Relaxed crystal structures

SrIrP (I41md), relaxed in r2SCAN:
{"group": "I4_1md", "cell": {"a": 4.298, "c": 13.54}, "sites": [["Sr", "4a", 0, 0, 0], ["Ir", "4a", 0, 0, 0.586], ["P", "4a", 0, 0, 0.4157]]}

NbPSe (Immm), relaxed in HSE06:
{"group": "Immm", "cell": {"a": 3.485, "b": 12.33, "c": 4.802}, "sites": [["Nb", "4g", 0, 0.1157, 0], ["P", "4j", 0.5, 0, 0.2663], ["Se", "4h", 0, 0.2126, 0.5]]}
